Relaxed crystal structures

Ti4MoC3N2 (R-3m), relaxed in r2SCAN:
{"group": "R-3m", "cell": {"a": 3.034, "c": 37.25}, "sites": [["Ti", "6c", 0, 0, 0.1992], ["Ti", "6c", 0, 0, 0.3998], ["Mo", "3a", 0, 0, 0], ["C", "3b", 0, 0, 0.5], ["C", "6c", 0, 0, 0.2987], ["N", "6c", 0, 0, 0.0999]]}

MgMo2CN2 (P63/mmc), relaxed in r2SCAN:
{"group": "P6_3/mmc", "cell": {"a": 2.913, "c": 16.14}, "sites": [["Mg", "2a", 0, 0, 0], ["Mo", "4f", "1/3", "2/3", 0.6634], ["C", "2c", "1/3", "2/3", 0.25], ["N", "4f", "1/3", "2/3", 0.0832]]}

ScMo2CN2 (P63/mmc), relaxed in r2SCAN:
{"group": "P6_3/mmc", "cell": {"a": 2.992, "c": 16.03}, "sites": [["Sc", "2a", 0, 0, 0], ["Mo", "4f", "1/3", "2/3", 0.6636], ["C", "2c", "1/3", "2/3", 0.25], ["N", "4f", "1/3", "2/3", 0.0824]]}

TiMo2CN2 (P63/mmc), relaxed in r2SCAN:
{"group": "P6_3/mmc", "cell": {"a": 2.935, "c": 16.03}, "sites": [["Ti", "2a", 0, 0, 0], ["Mo", "4f", "1/3", "2/3", 0.6635], ["C", "2c", "1/3", "2/3", 0.25], ["N", "4f", "1/3", "2/3", 0.0802]]}

LuMo2CN2 (P63/mmc), relaxed in r2SCAN:
{"group": "P6_3/mmc", "cell": {"a": 3.047, "c": 16.298}, "sites": [["Lu", "2a", 0, 0, 0], ["Mo", "4f", "1/3", "2/3", 0.6652], ["C", "2c", "1/3", "2/3", 0.25], ["N", "4f", "1/3", "2/3", 0.0869]]}
